Relaxed structures from a DFT study of Sc on W's site at the 1/2⟨111⟩ screw dislocation in W (Im-3m)

They can include metastable forms and reference structures, such as a clean host or a free molecule. Learned potentials proposed many of the starting structures, and made any amorphous part.

The defect in the dipole's cell (ScW692), relaxed in PBEsol with the first 510 atoms held:
693
Lattice="27.0911 -24.573 1.3645 27.0911 24.573 -1.3645 0 0 8.1959" pbc="T T T"
W 27.739 21.22 -1.048
W 14.846 12.286 -0.56
W 38.057 12.286 -0.622
W 18.725 10.058 -0.394
W 34.188 10.056 -0.444
W 18.725 14.513 -0.394
W 34.188 14.516 -0.444
W 18.73 5.598 -0.292
W 22.596 7.825 -0.271
W 30.321 7.82 -0.297
W 26.46 10.053 -0.285
W 22.595 12.285 -0.315
W 30.324 12.285 -0.341
W 26.46 14.517 -0.285
W 22.596 16.746 -0.27
W 30.321 16.75 -0.297
W 30.312 3.35 -0.165
W 26.457 5.587 -0.202
W 26.457 18.983 -0.201
W 30.312 21.222 -0.164
W 18.73 1.13 -0.056
W 9.648 3.382 -0.082
W 22.593 3.359 -0.137
W 44.512 5.593 -0.102
W 26.447 1.117 -0.048
W 26.448 23.455 -0.047
W 40.648 3.377 0.072
W 9.663 7.834 0.073
W 34.16 -3.37 0.227
W 14.889 -1.138 0.218
W 38.027 -1.144 0.23
W 40.638 7.83 0.151
W 47.11 -3.366 0.29
W 13.558 5.616 0.33
W 13.552 10.061 0.293
W 4.501 -1.111 0.377
W 43.255 -1.134 0.372
W 50.966 -1.122 0.412
W 36.764 5.599 0.416
W 36.767 10.057 0.356
W 36.767 14.515 0.355
W 14.84 -5.6 0.491
W 8.349 1.134 0.536
W 47.103 1.11 0.531
W 17.436 7.83 0.506
W 32.897 7.823 0.546
W 17.432 12.285 0.46
W 32.9 12.285 0.502
W 32.897 16.749 0.546
W 38.052 -10.062 0.614
W 38.046 -5.617 0.577
W 4.494 3.365 0.618
W 21.306 10.056 0.584
W 29.036 10.053 0.603
W 25.172 12.285 0.616
W 21.306 14.514 0.584
W 29.035 14.518 0.603
W 13.577 1.143 0.677
W 36.715 1.137 0.689
W 17.444 3.369 0.681
W 32.885 3.353 0.693
W 21.307 5.595 0.679
W 29.031 5.586 0.688
W 25.172 7.822 0.658
W 25.172 16.748 0.659
W 21.307 18.976 0.68
W 29.031 18.985 0.689
W 10.966 -7.831 0.756
W 41.941 -7.835 0.835
W 10.956 -3.378 0.835
W 25.167 3.355 0.781
W 43.236 3.365 0.773
W 25.166 21.217 0.783
W 21.302 1.125 0.865
W 29.02 1.113 0.852
W 8.365 5.604 0.854
W 43.219 7.826 0.924
W 7.092 -5.594 1.009
W 41.956 -3.383 0.989
W 17.446 -1.116 1.026
W 32.874 -1.131 0.963
W 45.821 -5.601 1.074
W 39.346 1.143 1.141
W 12.257 3.415 1.137
W 39.347 5.603 1.138
W 12.257 7.837 1.137
W 39.348 10.059 1.138
W 32.874 -18.973 1.198
W 49.684 -3.36 1.23
W 7.067 -1.116 1.246
W 36.739 -3.383 1.285
W 45.821 -1.131 1.311
W 16.141 10.059 1.327
W 35.477 12.286 1.317
W 16.141 14.512 1.328
W 36.754 -7.834 1.438
W 13.556 -3.378 1.437
W 3.211 1.126 1.408
W 49.675 1.114 1.422
W 16.149 5.603 1.419
W 35.477 7.826 1.351
W 35.476 16.746 1.351
W 13.547 -12.287 1.528
W 36.758 -12.287 1.467
W 13.547 -7.831 1.515
W 35.459 3.365 1.501
W 20.017 7.828 1.501
W 23.884 10.054 1.53
W 31.611 10.053 1.461
W 20.015 12.285 1.454
W 27.748 12.285 1.518
W 23.884 14.516 1.531
W 31.611 14.518 1.461
W 20.017 16.743 1.502
W 10.935 1.141 1.594
W 41.98 1.137 1.584
W 7.069 3.37 1.591
W 45.81 3.354 1.582
W 23.882 5.591 1.617
W 31.605 5.588 1.551
W 27.747 7.82 1.56
W 27.747 16.75 1.561
W 23.882 18.98 1.618
W 31.605 18.983 1.552
W 40.643 -10.062 1.658
W 40.648 -5.617 1.696
W 16.163 1.133 1.737
W 31.592 1.111 1.744
W 20.019 3.365 1.655
W 27.739 3.351 1.683
W 27.739 21.22 1.684
W 9.673 -5.6 1.781
W 23.876 1.121 1.778
W 27.728 -23.452 1.859
W 44.527 -7.831 1.871
W 35.441 -1.134 1.903
W 10.956 5.617 1.943
W 41.931 5.599 1.859
W 41.928 10.058 1.919
W 23.865 -21.221 1.955
W 44.535 -3.37 2.048
W 40.669 -1.142 2.046
W 5.793 -3.355 2.058
W 16.145 -3.365 2.138
W 9.624 -1.138 2.056
W 38.057 7.83 2.124
W 38.057 12.286 2.11
W 35.455 -5.603 2.22
W 1.929 -1.114 2.218
W 48.393 -1.127 2.232
W 38.048 3.378 2.202
W 14.85 7.834 2.201
W 14.846 12.286 2.172
W 35.463 -14.513 2.311
W 5.783 1.13 2.329
W 52.247 1.117 2.321
W 18.725 10.058 2.338
W 34.188 10.056 2.288
W 18.725 14.513 2.338
W 34.188 14.516 2.288
W 44.537 1.116 2.394
W 14.865 3.382 2.354
W 48.383 3.351 2.439
W 18.73 5.598 2.44
W 34.182 5.592 2.377
W 30.321 7.82 2.435
W 26.46 10.053 2.447
W 22.595 12.285 2.417
W 30.324 12.285 2.391
W 26.46 14.517 2.447
W 30.321 16.75 2.435
W 39.348 -12.287 2.501
W 12.256 -10.059 2.502
W 39.347 -7.838 2.502
W 12.257 -5.603 2.502
W 39.347 -3.416 2.502
W 12.258 -1.144 2.499
W 26.457 5.587 2.53
W 22.596 7.825 2.461
W 22.596 16.746 2.462
W 26.457 18.983 2.531
W 34.158 1.115 2.613
W 9.648 3.382 2.65
W 22.593 3.359 2.595
W 30.312 3.35 2.567
W 44.512 5.593 2.63
W 30.312 21.222 2.568
W 18.73 1.13 2.676
W 26.447 1.117 2.684
W 26.448 23.455 2.685
W 43.239 -5.604 2.786
W 40.648 3.377 2.804
W 9.663 7.834 2.805
W 26.437 -21.217 2.856
W 8.368 -3.366 2.867
W 40.638 7.83 2.883
W 34.16 -3.37 2.959
W 47.11 -3.366 3.022
W 14.889 -1.138 2.95
W 38.027 -1.144 2.962
W 13.552 10.061 3.025
W 34.168 -16.743 3.132
W 4.501 -1.111 3.109
W 43.255 -1.134 3.104
W 50.966 -1.122 3.144
W 13.558 5.616 3.062
W 36.764 5.599 3.148
W 36.767 10.057 3.088
W 36.767 14.515 3.087
W 14.84 -5.6 3.223
W 17.436 7.83 3.238
W 17.432 12.285 3.192
W 32.9 12.285 3.234
W 38.052 -14.512 3.345
W 38.052 -10.062 3.346
W 38.046 -5.617 3.309
W 8.349 1.134 3.268
W 47.103 1.11 3.263
W 32.897 7.823 3.278
W 21.306 10.056 3.316
W 29.036 10.053 3.335
W 25.172 12.285 3.348
W 21.306 14.514 3.316
W 29.035 14.518 3.335
W 32.897 16.749 3.278
W 13.577 1.143 3.409
W 36.715 1.138 3.421
W 4.494 3.365 3.35
W 17.444 3.369 3.413
W 32.885 3.353 3.425
W 21.307 5.595 3.411
W 29.031 5.586 3.42
W 25.172 7.822 3.39
W 25.172 16.748 3.391
W 21.307 18.976 3.412
W 29.031 18.985 3.421
W 10.966 -7.831 3.488
W 25.167 3.355 3.513
W 43.236 3.365 3.505
W 25.166 21.217 3.515
W 41.941 -7.835 3.567
W 10.956 -3.378 3.567
W 21.302 1.125 3.597
W 29.02 1.113 3.584
W 8.365 5.604 3.586
W 7.092 -5.594 3.741
W 41.956 -3.383 3.721
W 32.874 -1.131 3.695
W 43.219 7.826 3.656
W 29.011 -21.213 3.774
W 45.821 -5.601 3.806
W 17.446 -1.116 3.758
W 32.874 -18.973 3.93
W 39.346 1.143 3.873
W 12.257 3.415 3.869
W 39.347 5.603 3.87
W 12.257 7.837 3.869
W 39.348 10.059 3.87
W 36.739 -3.383 4.017
W 49.684 -3.36 3.962
W 7.067 -1.116 3.978
W 45.821 -1.131 4.042
W 35.477 12.286 4.049
W 3.211 1.126 4.14
W 35.477 7.826 4.083
W 16.141 10.059 4.059
W 16.141 14.512 4.06
W 35.476 16.746 4.083
W 36.758 -12.287 4.199
W 13.547 -7.831 4.247
W 36.754 -7.834 4.17
W 13.556 -3.378 4.169
W 49.675 1.114 4.154
W 35.459 3.365 4.233
W 16.149 5.603 4.151
W 20.017 7.828 4.233
W 31.611 10.053 4.193
W 20.015 12.285 4.186
W 31.611 14.518 4.193
W 20.017 16.743 4.234
W 13.547 -12.287 4.26
W 10.935 1.141 4.326
W 41.98 1.137 4.316
W 7.069 3.37 4.323
W 45.811 3.354 4.314
W 23.882 5.591 4.349
W 31.605 5.588 4.283
W 27.747 7.82 4.292
W 23.884 10.054 4.262
W 27.748 12.285 4.25
W 23.884 14.516 4.263
W 27.747 16.75 4.293
W 31.605 18.983 4.283
W 40.643 -10.062 4.39
W 40.648 -5.617 4.428
W 20.019 3.365 4.387
W 27.739 3.351 4.415
W 23.882 18.98 4.35
W 27.739 21.22 4.416
W 9.673 -5.6 4.513
W 16.163 1.133 4.469
W 23.876 1.121 4.51
W 31.592 1.111 4.475
W 27.728 -23.452 4.591
W 44.527 -7.831 4.603
W 35.441 -1.134 4.635
W 41.931 5.599 4.591
W 23.865 -21.221 4.687
W 10.956 5.617 4.675
W 41.928 10.058 4.651
W 5.793 -3.355 4.79
W 44.535 -3.37 4.78
W 9.624 -1.138 4.788
W 40.669 -1.142 4.778
W 38.057 12.286 4.842
W 16.145 -3.365 4.87
W 38.048 3.378 4.934
W 14.85 7.834 4.933
W 38.057 7.83 4.856
W 14.846 12.286 4.904
W 35.463 -14.513 5.043
W 35.455 -5.603 4.952
W 1.929 -1.114 4.95
W 48.393 -1.127 4.964
W 34.188 10.056 5.02
W 34.188 14.516 5.02
W 5.783 1.13 5.061
W 44.537 1.116 5.126
W 52.247 1.117 5.053
W 14.865 3.382 5.086
W 34.182 5.592 5.109
W 18.725 10.058 5.07
W 22.595 12.285 5.149
W 30.324 12.285 5.123
W 18.725 14.513 5.07
W 39.348 -12.287 5.233
W 12.256 -10.059 5.234
W 39.347 -7.838 5.234
W 12.257 -5.603 5.234
W 39.347 -3.416 5.234
W 12.258 -1.144 5.231
W 48.383 3.351 5.171
W 18.73 5.598 5.172
W 22.596 7.825 5.193
W 30.321 7.82 5.167
W 26.46 10.053 5.179
W 26.46 14.517 5.179
W 22.596 16.746 5.194
W 30.321 16.75 5.167
W 34.158 1.115 5.345
W 22.593 3.359 5.327
W 30.312 3.35 5.299
W 26.457 5.587 5.262
W 26.457 18.983 5.263
W 30.312 21.222 5.3
W 18.73 1.13 5.408
W 26.447 1.117 5.416
W 9.648 3.382 5.382
W 44.512 5.593 5.362
W 26.448 23.455 5.417
W 43.239 -5.604 5.518
W 40.648 3.377 5.536
W 9.663 7.834 5.537
W 26.437 -21.217 5.588
W 8.368 -3.366 5.599
W 40.638 7.83 5.615
W 34.16 -3.37 5.691
W 14.889 -1.138 5.682
W 38.027 -1.144 5.694
W 47.11 -3.366 5.754
W 4.501 -1.111 5.841
W 43.255 -1.134 5.836
W 13.558 5.616 5.794
W 13.552 10.061 5.757
W 36.767 10.057 5.819
W 36.767 14.515 5.819
W 34.168 -16.743 5.864
W 50.966 -1.122 5.876
W 36.764 5.599 5.88
W 17.432 12.285 5.924
W 14.84 -5.6 5.955
W 38.046 -5.617 6.041
W 8.349 1.134 6
W 47.103 1.11 5.995
W 17.436 7.83 5.97
W 32.897 7.823 6.01
W 21.306 10.056 6.048
W 32.9 12.285 5.966
W 21.306 14.514 6.048
W 32.897 16.749 6.01
W 38.052 -14.512 6.077
W 38.052 -10.062 6.078
W 13.577 1.143 6.141
W 4.494 3.365 6.082
W 17.444 3.369 6.145
W 21.307 5.595 6.143
W 25.172 7.822 6.122
W 29.036 10.053 6.067
W 25.172 12.285 6.08
W 29.035 14.518 6.067
W 25.172 16.748 6.123
W 21.307 18.976 6.144
W 10.966 -7.831 6.22
W 36.715 1.138 6.153
W 25.167 3.355 6.245
W 32.885 3.353 6.157
W 43.236 3.365 6.237
W 29.031 5.586 6.152
W 29.031 18.985 6.153
W 25.166 21.217 6.247
W 41.941 -7.835 6.299
W 10.956 -3.378 6.299
W 21.302 1.125 6.329
W 29.02 1.113 6.316
W 8.365 5.604 6.318
W 32.874 -1.131 6.427
W 43.219 7.826 6.388
W 29.011 -21.213 6.506
W 7.092 -5.594 6.473
W 45.821 -5.601 6.538
W 41.956 -3.383 6.453
W 17.446 -1.116 6.49
W 39.346 1.143 6.604
W 12.257 3.415 6.601
W 39.347 5.603 6.602
W 12.257 7.837 6.601
W 39.348 10.059 6.602
W 32.874 -18.973 6.662
W 36.739 -3.383 6.749
W 49.684 -3.36 6.693
W 7.067 -1.116 6.71
W 45.821 -1.131 6.774
W 35.477 7.826 6.815
W 16.141 10.059 6.791
W 35.477 12.286 6.781
W 16.141 14.512 6.792
W 35.476 16.746 6.815
W 36.758 -12.287 6.931
W 36.754 -7.834 6.902
W 13.556 -3.378 6.901
W 3.211 1.126 6.872
W 49.675 1.114 6.886
W 16.149 5.603 6.883
W 31.611 10.053 6.925
W 20.015 12.285 6.918
W 31.611 14.518 6.926
W 13.547 -12.287 6.992
W 13.547 -7.831 6.979
W 41.98 1.137 7.048
W 35.459 3.365 6.965
W 45.81 3.354 7.046
W 31.605 5.588 7.015
W 20.017 7.828 6.965
W 27.747 7.82 7.024
W 23.884 10.054 6.994
W 27.748 12.285 6.982
W 23.884 14.516 6.995
W 20.017 16.743 6.966
W 27.747 16.75 7.025
W 31.605 18.983 7.016
W 40.643 -10.062 7.122
W 10.935 1.141 7.058
W 7.069 3.37 7.055
W 20.019 3.365 7.119
W 27.739 3.351 7.147
W 23.882 5.591 7.081
W 23.882 18.98 7.082
W 9.673 -5.6 7.245
W 40.648 -5.617 7.16
W 16.163 1.133 7.201
W 23.876 1.121 7.242
W 31.592 1.111 7.208
W 27.728 -23.452 7.323
W 44.527 -7.831 7.335
W 41.931 5.599 7.323
W 23.865 -21.221 7.419
W 35.441 -1.134 7.367
W 10.956 5.617 7.407
W 41.928 10.058 7.383
W 5.793 -3.355 7.522
W 44.535 -3.37 7.512
W 9.624 -1.138 7.52
W 40.669 -1.142 7.51
W 16.145 -3.365 7.602
W 38.057 7.83 7.588
W 35.455 -5.603 7.684
W 1.929 -1.114 7.682
W 48.393 -1.127 7.696
W 38.048 3.378 7.666
W 14.85 7.834 7.665
W 35.463 -14.513 7.775
W 5.783 1.13 7.793
W 52.247 1.117 7.785
W 14.865 3.382 7.819
W 34.182 5.592 7.841
W 44.537 1.116 7.858
W 48.383 3.351 7.903
W 39.348 -12.287 7.966
W 12.256 -10.059 7.966
W 39.347 -7.838 7.966
W 12.257 -5.603 7.966
W 39.347 -3.416 7.966
W 12.258 -1.144 7.963
W 34.158 1.115 8.077
W 43.239 -5.604 8.25
W 26.437 -21.217 8.32
W 8.368 -3.366 8.331
W 34.168 -16.743 8.596
W 38.052 -14.512 8.809
W 29.011 -21.213 9.238
W 18.719 -3.353 0.214
W 47.089 5.587 0.722
W 29.011 -3.36 1.044
W 25.157 -1.117 0.955
W 25.147 -18.985 1.108
W 25.147 -5.582 1.107
W 21.292 -3.351 1.072
W 21.283 -16.751 1.205
W 29.008 -16.746 1.177
W 25.143 -14.523 1.192
W 21.274 -12.289 1.249
W 29.015 -12.289 1.223
Sc 25.143 -10.054 1.192
W 21.277 -7.818 1.204
W 29.014 -7.823 1.177
W 32.874 -5.599 1.199
W 32.879 -14.514 1.301
W 17.416 -10.056 1.35
W 32.879 -10.059 1.301
W 17.421 -5.592 1.263
W 17.415 -14.517 1.351
W 20.011 -1.11 1.895
W 27.729 -1.121 1.861
W 27.722 -18.981 2.021
W 27.726 -5.586 2.027
W 23.865 -3.351 1.955
W 31.586 -3.365 1.984
W 23.857 -16.752 2.078
W 31.587 -16.745 2.137
W 27.723 -14.522 2.114
W 23.838 -12.314 2.134
W 27.753 -10.056 2.122
W 23.84 -7.792 2.089
W 31.588 -7.828 2.137
W 19.999 -5.588 2.087
W 19.992 -14.519 2.177
W 31.59 -12.286 2.184
W 19.987 -10.054 2.184
W 16.126 -12.286 2.322
W 35.466 -10.06 2.311
W 16.127 -7.827 2.288
W 22.584 -1.112 2.786
W 30.303 -1.126 2.774
W 22.573 -18.987 2.95
W 22.575 -5.588 2.947
W 18.718 -3.353 2.946
W 26.439 -3.353 2.858
W 30.297 -18.977 2.96
W 26.433 -16.751 2.981
W 22.57 -14.516 3.032
W 26.43 -12.284 3.024
W 22.57 -10.053 3.036
W 26.431 -7.825 2.979
W 30.299 -5.594 2.961
W 18.706 -16.75 3.093
W 30.3 -14.517 3.056
W 18.701 -12.286 3.138
W 30.295 -10.056 3.051
W 18.704 -7.823 3.094
W 34.17 -7.83 3.133
W 34.173 -12.287 3.178
W 14.837 -10.058 3.284
W 47.09 5.588 3.455
W 25.157 -1.117 3.687
W 25.147 -18.984 3.84
W 25.151 -5.581 3.843
W 29.013 -3.357 3.777
W 21.29 -3.347 3.803
W 21.281 -16.754 3.936
W 29.01 -16.749 3.91
W 25.147 -14.525 3.927
W 21.275 -7.82 3.94
W 29.014 -7.819 3.913
W 32.874 -5.599 3.932
W 32.879 -14.514 4.033
W 21.272 -12.287 3.985
W 29.014 -12.292 3.959
W 25.142 -10.055 3.962
W 32.883 -10.058 4.032
W 17.421 -5.592 3.995
W 17.416 -14.517 4.083
W 17.413 -10.056 4.083
W 20.012 -1.111 4.627
W 27.729 -1.12 4.593
W 23.864 -3.35 4.684
W 31.587 -3.364 4.716
W 27.722 -18.983 4.753
W 23.856 -16.752 4.808
W 27.722 -14.519 4.844
W 27.73 -10.055 4.842
W 23.852 -7.812 4.81
W 19.999 -5.586 4.817
W 27.724 -5.589 4.756
W 31.589 -16.746 4.869
W 19.993 -14.52 4.907
W 23.849 -12.295 4.855
W 31.591 -12.285 4.914
W 19.99 -10.054 4.914
W 31.589 -7.829 4.867
W 35.465 -10.06 5.043
W 16.126 -7.826 5.02
W 16.125 -12.287 5.054
W 22.584 -1.112 5.519
W 30.303 -1.125 5.507
W 26.439 -3.354 5.592
W 22.573 -18.988 5.683
W 30.297 -18.977 5.692
W 26.434 -16.75 5.715
W 26.438 -7.813 5.71
W 22.572 -5.584 5.678
W 30.297 -5.594 5.694
W 18.718 -3.353 5.679
W 18.705 -16.751 5.825
W 22.567 -14.521 5.765
W 30.298 -14.517 5.789
W 26.436 -12.294 5.755
W 22.558 -10.053 5.768
W 30.301 -10.056 5.784
W 18.705 -7.824 5.828
W 18.702 -12.286 5.872
W 34.174 -12.287 5.911
W 34.171 -7.83 5.866
W 14.837 -10.058 6.016
W 47.09 5.589 6.187
W 25.157 -1.118 6.418
W 29.013 -3.356 6.508
W 21.291 -3.348 6.534
W 25.147 -18.984 6.572
W 29.01 -16.75 6.642
W 25.143 -10.053 6.618
W 29.017 -7.825 6.638
W 25.144 -5.58 6.567
W 21.282 -16.754 6.667
W 25.14 -14.525 6.652
W 21.275 -12.293 6.709
W 29.018 -12.286 6.683
W 21.278 -7.814 6.664
W 17.421 -5.593 6.726
W 32.874 -5.599 6.663
W 17.416 -14.516 6.815
W 32.879 -14.514 6.765
W 17.412 -10.056 6.815
W 32.882 -10.059 6.764
W 27.729 -1.12 7.325
W 31.586 -3.364 7.448
W 23.864 -3.349 7.418
W 20.012 -1.111 7.359
W 27.722 -18.982 7.486
W 23.856 -16.753 7.542
W 23.858 -7.822 7.542
W 27.721 -5.593 7.489
W 31.588 -16.745 7.602
W 19.991 -14.52 7.641
W 27.719 -14.514 7.577
W 23.856 -12.283 7.586
W 31.592 -12.286 7.648
W 19.995 -10.054 7.645
W 27.718 -10.054 7.573
W 31.59 -7.828 7.601
W 19.997 -5.586 7.55
W 16.126 -12.287 7.786
W 35.464 -10.06 7.776
W 16.127 -7.826 7.753
W 30.304 -1.124 8.238
W 26.438 -3.355 8.322
W 22.584 -1.113 8.251
W 22.573 -18.987 8.414
W 30.298 -18.978 8.424
W 26.433 -16.749 8.445
W 26.448 -7.794 8.429
W 22.571 -5.581 8.408
W 30.297 -5.595 8.424
W 22.565 -14.524 8.494
W 30.298 -14.516 8.52
W 26.448 -12.314 8.475
W 22.534 -10.053 8.49
W 30.305 -10.056 8.513
W 18.706 -16.751 8.557
W 18.703 -12.286 8.602
W 34.173 -12.286 8.643
W 18.706 -7.823 8.558
W 34.169 -7.83 8.598
W 14.835 -10.058 8.748
